Relaxed structures from a DFT study of SiHF adsorbed on Ni/Si-terminated NiSi(111)

They can include metastable forms and reference structures, such as a clean host or a free molecule. Learned potentials proposed many of the starting structures, and made any amorphous part.

A slab (FHNi42Si49), relaxed in rev-vdW-DF2 with the first 51 atoms held:
93
Lattice="12.2077 0 0 -3.6401 9.4845 0 0 0 25" pbc="T T F"
Si 10.925 0.632 6
Si 5.643 3.794 6
Si 0.36 6.955 6
Ni 10.224 2.833 6.214
Ni 4.942 5.995 6.214
Ni -0.341 9.156 6.214
Si 5.426 0.475 6.349
Si 0.144 3.637 6.349
Si 7.069 6.798 6.349
Si 1.746 1.488 6.425
Si 8.671 4.65 6.425
Si 3.389 7.811 6.425
Ni 3.874 2.291 6.56
Ni -1.409 5.453 6.56
Ni 5.516 8.614 6.56
Si 8.455 1.331 6.774
Si 3.172 4.492 6.774
Si -2.11 7.654 6.774
Ni 6.365 2.25 7.511
Ni 1.083 5.412 7.511
Ni 8.008 8.573 7.511
Ni -0.119 1.743 7.78
Ni 6.806 4.905 7.78
Ni 1.523 8.066 7.78
Si 9.998 2.662 8.517
Si 4.716 5.824 8.517
Si -0.567 8.985 8.517
Ni 2.372 1.702 8.731
Ni 9.297 4.863 8.731
Ni 4.015 8.025 8.731
Si 6.102 0.357 8.942
Si 4.499 2.505 8.866
Si 0.82 3.518 8.942
Si -0.783 5.667 8.866
Si 7.745 6.68 8.942
Si 6.142 8.828 8.866
Ni 8.229 1.16 9.077
Ni 2.947 4.321 9.077
Ni -2.336 7.483 9.077
Si 0.603 0.2 9.291
Si 7.528 3.361 9.291
Si 2.246 6.522 9.291
Ni 10.721 1.119 10.028
Ni 5.438 4.28 10.028
Ni 0.156 7.441 10.028
Ni 4.236 0.612 10.296
Ni -1.046 3.773 10.296
Ni 5.879 6.934 10.296
Si 2.147 1.531 11.033
Si 9.072 4.692 11.033
Si 3.789 7.854 11.033
Ni 1.452 3.72 11.208
Ni 8.36 6.889 11.236
Ni 6.714 0.564 11.259
Si 8.857 1.339 11.417
Si 3.584 4.517 11.415
Si -1.718 7.655 11.399
Si 5.167 2.375 11.475
Si -0.106 5.523 11.476
Si 6.825 8.692 11.499
Ni 0.395 0.037 11.614
Ni 7.301 3.168 11.582
Ni 2.025 6.328 11.573
Si -0.321 2.241 11.793
Si 6.609 5.389 11.793
Si 1.339 8.544 11.778
Ni 9.752 3.133 12.538
Ni 4.492 6.309 12.548
Ni -0.787 9.429 12.505
Ni 3.276 2.615 12.825
Ni -1.992 5.75 12.835
Ni 4.938 8.939 12.872
Si 1.274 3.477 13.592
Si 8.219 6.613 13.636
Si 6.523 0.281 13.666
Ni 5.705 2.504 13.706
Ni 0.444 5.682 13.704
Ni 7.401 8.853 13.734
Si 7.845 3.182 13.935
Si 2.58 6.353 13.933
Ni -0.52 1.865 13.966
Si 4.225 4.393 14.015
Ni 6.435 5.02 13.983
Si -1.069 7.534 13.971
Ni 1.137 8.178 13.957
Si 0.989 0.04 14.075
Si 9.496 1.236 14.05
Si -1.087 4.063 14.231
Si 5.868 7.234 14.23
Si 4.106 0.924 14.258
Si 2.313 1.033 15.813
H 2.009 2.417 16.304
F 2.355 0.114 17.146

A slab (FHNi42Si49), relaxed in rev-vdW-DF2 with the first 51 atoms held:
93
Lattice="12.2077 0 0 -3.6401 9.4845 0 0 0 25" pbc="T T F"
Si 10.925 0.632 6
Si 5.643 3.794 6
Si 0.36 6.955 6
Ni 10.224 2.833 6.214
Ni 4.942 5.995 6.214
Ni -0.341 9.156 6.214
Si 5.426 0.475 6.349
Si 0.144 3.637 6.349
Si 7.069 6.798 6.349
Si 1.746 1.488 6.425
Si 8.671 4.65 6.425
Si 3.389 7.811 6.425
Ni 3.874 2.291 6.56
Ni -1.409 5.453 6.56
Ni 5.516 8.614 6.56
Si 8.455 1.331 6.774
Si 3.172 4.492 6.774
Si -2.11 7.654 6.774
Ni 6.365 2.25 7.511
Ni 1.083 5.412 7.511
Ni 8.008 8.573 7.511
Ni -0.119 1.743 7.78
Ni 6.806 4.905 7.78
Ni 1.523 8.066 7.78
Si 9.998 2.662 8.517
Si 4.716 5.824 8.517
Si -0.567 8.985 8.517
Ni 2.372 1.702 8.731
Ni 9.297 4.863 8.731
Ni 4.015 8.025 8.731
Si 6.102 0.357 8.942
Si 4.499 2.505 8.866
Si 0.82 3.518 8.942
Si -0.783 5.667 8.866
Si 7.745 6.68 8.942
Si 6.142 8.828 8.866
Ni 8.229 1.16 9.077
Ni 2.947 4.321 9.077
Ni -2.336 7.483 9.077
Si 0.603 0.2 9.291
Si 7.528 3.361 9.291
Si 2.246 6.522 9.291
Ni 10.721 1.119 10.028
Ni 5.438 4.28 10.028
Ni 0.156 7.441 10.028
Ni 4.236 0.612 10.296
Ni -1.046 3.773 10.296
Ni 5.879 6.934 10.296
Si 2.147 1.531 11.033
Si 9.072 4.692 11.033
Si 3.789 7.854 11.033
Ni 1.45 3.721 11.222
Ni 8.36 6.889 11.233
Ni 6.713 0.563 11.259
Si 8.857 1.335 11.416
Si 3.587 4.518 11.414
Si -1.718 7.658 11.4
Si 5.172 2.378 11.47
Si -0.104 5.527 11.466
Si 6.825 8.691 11.506
Ni 0.397 0.031 11.608
Ni 7.303 3.168 11.586
Ni 2.031 6.326 11.569
Si -0.326 2.238 11.788
Si 6.612 5.392 11.795
Si 1.331 8.543 11.78
Ni 9.751 3.13 12.541
Ni -0.806 9.431 12.531
Ni 4.496 6.311 12.551
Ni 3.282 2.616 12.815
Ni -1.991 5.743 12.832
Ni 4.936 8.938 12.875
Si 1.274 3.433 13.616
Si 8.233 6.635 13.639
Si 6.521 0.285 13.668
Ni 5.701 2.511 13.712
Ni 0.462 5.663 13.684
Ni 7.416 8.864 13.744
Si 7.841 3.188 13.942
Si 2.586 6.351 13.933
Si -1.051 7.504 13.949
Si 9.487 1.237 14.046
Ni -0.536 1.879 13.961
Si 4.227 4.392 14.014
Ni 6.438 5.03 13.986
Ni 1.138 8.173 13.96
Si 0.993 0.13 14.088
Si -1.084 4.071 14.227
Si 5.879 7.243 14.231
Si 4.113 0.934 14.254
Si 2.451 0.685 15.918
F 2.1 2.042 16.734
H -1.047 9.11 16.968

A slab (FHNi42Si49), relaxed in rev-vdW-DF2 with the first 51 atoms held:
93
Lattice="12.2077 0 0 -3.6401 9.4845 0 0 0 25" pbc="T T F"
Si 10.925 0.632 6
Si 5.643 3.794 6
Si 0.36 6.955 6
Ni 10.224 2.833 6.214
Ni 4.942 5.995 6.214
Ni -0.341 9.156 6.214
Si 5.426 0.475 6.349
Si 0.144 3.637 6.349
Si 7.069 6.798 6.349
Si 1.746 1.488 6.425
Si 8.671 4.65 6.425
Si 3.389 7.811 6.425
Ni 3.874 2.291 6.56
Ni -1.409 5.453 6.56
Ni 5.516 8.614 6.56
Si 8.455 1.331 6.774
Si 3.172 4.492 6.774
Si -2.11 7.654 6.774
Ni 6.365 2.25 7.511
Ni 1.083 5.412 7.511
Ni 8.008 8.573 7.511
Ni -0.119 1.743 7.78
Ni 6.806 4.905 7.78
Ni 1.523 8.066 7.78
Si 9.998 2.662 8.517
Si 4.716 5.824 8.517
Si -0.567 8.985 8.517
Ni 2.372 1.702 8.731
Ni 9.297 4.863 8.731
Ni 4.015 8.025 8.731
Si 6.102 0.357 8.942
Si 4.499 2.505 8.866
Si 0.82 3.518 8.942
Si -0.783 5.667 8.866
Si 7.745 6.68 8.942
Si 6.142 8.828 8.866
Ni 8.229 1.16 9.077
Ni 2.947 4.321 9.077
Ni -2.336 7.483 9.077
Si 0.603 0.2 9.291
Si 7.528 3.361 9.291
Si 2.246 6.522 9.291
Ni 10.721 1.119 10.028
Ni 5.438 4.28 10.028
Ni 0.156 7.441 10.028
Ni 4.236 0.612 10.296
Ni -1.046 3.773 10.296
Ni 5.879 6.934 10.296
Si 2.147 1.531 11.033
Si 9.072 4.692 11.033
Si 3.789 7.854 11.033
Ni 6.732 0.559 11.221
Ni 1.435 3.727 11.233
Ni 8.355 6.886 11.26
Si 8.87 1.356 11.414
Si 3.565 4.497 11.4
Si -1.708 7.658 11.416
Si 5.178 2.365 11.467
Si -0.1 5.53 11.506
Si 6.814 8.701 11.471
Ni 0.378 0.007 11.586
Ni 7.314 3.165 11.569
Ni 2.039 6.355 11.609
Si -0.313 2.23 11.794
Si 6.613 5.382 11.78
Si 1.316 8.561 11.788
Ni 4.477 6.27 12.532
Ni -0.815 9.453 12.541
Ni 9.779 3.15 12.551
Ni 3.291 2.583 12.832
Ni 4.924 8.939 12.816
Ni -1.989 5.777 12.875
Si 6.555 0.273 13.615
Si 1.307 3.473 13.639
Ni 5.744 2.502 13.684
Ni 0.489 5.702 13.745
Si 8.163 6.608 13.668
Ni 7.343 8.834 13.713
Si 0.916 0.027 13.942
Si 7.869 3.19 13.932
Si 4.233 4.343 13.95
Si 9.51 1.23 14.014
Ni -0.487 1.868 13.986
Ni 6.422 5.011 13.96
Si -1.079 7.56 14.047
Ni 1.105 8.203 13.961
Si 2.633 6.452 14.088
Si 4.199 0.91 14.228
Si -1.047 4.081 14.232
Si 5.755 7.257 14.255
Si 4.09 7.008 15.918
F 3.737 8.366 16.732
H 4.233 5.949 16.968

A slab (FHNi42Si49), relaxed in rev-vdW-DF2 with the first 51 atoms held:
93
Lattice="12.2077 0 0 -3.6401 9.4845 0 0 0 25" pbc="T T F"
Si 10.925 0.632 6
Si 5.643 3.794 6
Si 0.36 6.955 6
Ni 10.224 2.833 6.214
Ni 4.942 5.995 6.214
Ni -0.341 9.156 6.214
Si 5.426 0.475 6.349
Si 0.144 3.637 6.349
Si 7.069 6.798 6.349
Si 1.746 1.488 6.425
Si 8.671 4.65 6.425
Si 3.389 7.811 6.425
Ni 3.874 2.291 6.56
Ni -1.409 5.453 6.56
Ni 5.516 8.614 6.56
Si 8.455 1.331 6.774
Si 3.172 4.492 6.774
Si -2.11 7.654 6.774
Ni 6.365 2.25 7.511
Ni 1.083 5.412 7.511
Ni 8.008 8.573 7.511
Ni -0.119 1.743 7.78
Ni 6.806 4.905 7.78
Ni 1.523 8.066 7.78
Si 9.998 2.662 8.517
Si 4.716 5.824 8.517
Si -0.567 8.985 8.517
Ni 2.372 1.702 8.731
Ni 9.297 4.863 8.731
Ni 4.015 8.025 8.731
Si 6.102 0.357 8.942
Si 4.499 2.505 8.866
Si 0.82 3.518 8.942
Si -0.783 5.667 8.866
Si 7.745 6.68 8.942
Si 6.142 8.828 8.866
Ni 8.229 1.16 9.077
Ni 2.947 4.321 9.077
Ni -2.336 7.483 9.077
Si 0.603 0.2 9.291
Si 7.528 3.361 9.291
Si 2.246 6.522 9.291
Ni 10.721 1.119 10.028
Ni 5.438 4.28 10.028
Ni 0.156 7.441 10.028
Ni 4.236 0.612 10.296
Ni -1.046 3.773 10.296
Ni 5.879 6.934 10.296
Si 2.147 1.531 11.033
Si 9.072 4.692 11.033
Si 3.789 7.854 11.033
Ni 6.717 0.545 11.23
Ni 8.371 6.878 11.227
Si 8.86 1.308 11.413
Si 5.211 2.374 11.439
Ni 1.405 3.738 11.42
Si 3.58 4.495 11.395
Si -0.116 5.563 11.433
Si -1.705 7.664 11.419
Si 6.806 8.684 11.467
Ni 0.377 0 11.58
Ni 7.328 3.154 11.566
Ni 2.037 6.323 11.559
Si -0.313 2.197 11.828
Si 6.625 5.379 11.784
Si 1.315 8.536 11.79
Ni 9.766 3.1 12.521
Ni 4.493 6.281 12.544
Ni -0.821 9.45 12.56
Ni 3.335 2.555 12.745
Ni 4.924 8.902 12.845
Ni -1.967 5.756 12.851
Si 6.57 0.262 13.637
Si 8.204 6.557 13.632
Ni 5.757 2.497 13.679
Ni 0.496 5.713 13.664
Ni 7.337 8.757 13.683
Si 7.889 3.19 13.92
Si -0.864 3.953 13.929
Si 2.63 6.543 13.882
Si -2.755 9.408 13.941
Si 1.887 3.944 14.013
Si 4.304 4.351 13.974
Ni 6.463 4.991 13.98
Si -1.073 7.541 14.047
Ni 1.107 8.217 13.993
Si 9.443 1.177 14.066
Ni -0.575 1.699 14.06
Si 4.211 0.923 14.178
Si 5.83 7.182 14.255
Si 0.993 2.418 15.543
F 2.142 1.434 16.206
H 0.47 3.1 16.771

A slab (FHNi42Si49), relaxed in rev-vdW-DF2 with the first 51 atoms held:
93
Lattice="12.2077 0 0 -3.6401 9.4845 0 0 0 25" pbc="T T F"
Si 10.925 0.632 6
Si 5.643 3.794 6
Si 0.36 6.955 6
Ni 10.224 2.833 6.214
Ni 4.942 5.995 6.214
Ni -0.341 9.156 6.214
Si 5.426 0.475 6.349
Si 0.144 3.637 6.349
Si 7.069 6.798 6.349
Si 1.746 1.488 6.425
Si 8.671 4.65 6.425
Si 3.389 7.811 6.425
Ni 3.874 2.291 6.56
Ni -1.409 5.453 6.56
Ni 5.516 8.614 6.56
Si 8.455 1.331 6.774
Si 3.172 4.492 6.774
Si -2.11 7.654 6.774
Ni 6.365 2.25 7.511
Ni 1.083 5.412 7.511
Ni 8.008 8.573 7.511
Ni -0.119 1.743 7.78
Ni 6.806 4.905 7.78
Ni 1.523 8.066 7.78
Si 9.998 2.662 8.517
Si 4.716 5.824 8.517
Si -0.567 8.985 8.517
Ni 2.372 1.702 8.731
Ni 9.297 4.863 8.731
Ni 4.015 8.025 8.731
Si 6.102 0.357 8.942
Si 4.499 2.505 8.866
Si 0.82 3.518 8.942
Si -0.783 5.667 8.866
Si 7.745 6.68 8.942
Si 6.142 8.828 8.866
Ni 8.229 1.16 9.077
Ni 2.947 4.321 9.077
Ni -2.336 7.483 9.077
Si 0.603 0.2 9.291
Si 7.528 3.361 9.291
Si 2.246 6.522 9.291
Ni 10.721 1.119 10.028
Ni 5.438 4.28 10.028
Ni 0.156 7.441 10.028
Ni 4.236 0.612 10.296
Ni -1.046 3.773 10.296
Ni 5.879 6.934 10.296
Si 2.147 1.531 11.033
Si 9.072 4.692 11.033
Si 3.789 7.854 11.033
Ni 6.716 0.56 11.248
Ni 1.441 3.72 11.233
Ni 8.353 6.883 11.238
Si 8.851 1.358 11.407
Si 3.575 4.514 11.408
Si -1.711 7.654 11.418
Si 5.159 2.372 11.457
Si -0.115 5.531 11.495
Si 6.81 8.703 11.466
Ni 0.377 0.001 11.582
Ni 7.296 3.191 11.596
Ni 2.03 6.329 11.585
Si -0.313 2.224 11.788
Si 6.595 5.397 11.796
Si 1.315 8.542 11.797
Ni 9.778 3.132 12.531
Ni -0.801 9.449 12.532
Ni 4.49 6.298 12.576
Ni 4.92 8.958 12.823
Ni 3.291 2.603 12.859
Ni -2.011 5.772 12.864
Si 6.547 0.223 13.647
Si 1.275 3.431 13.637
Si 8.143 6.603 13.617
Ni 5.74 2.444 13.662
Ni 0.452 5.665 13.719
Ni 7.358 8.83 13.698
Si 0.931 0.011 13.94
Si 7.878 3.104 13.949
Si 9.523 1.224 14.03
Ni -0.485 1.845 13.977
Si 4.249 4.371 13.964
Ni 6.463 4.917 14.025
Si 2.586 6.372 13.962
Si -1.075 7.549 14.034
Ni 1.129 8.161 13.987
Si 4.192 0.881 14.219
Si -1.081 4.056 14.223
Si 5.72 7.351 14.285
Si 6.107 5.898 16.044
F 4.915 5.432 17.037
H 7.243 6.246 16.951
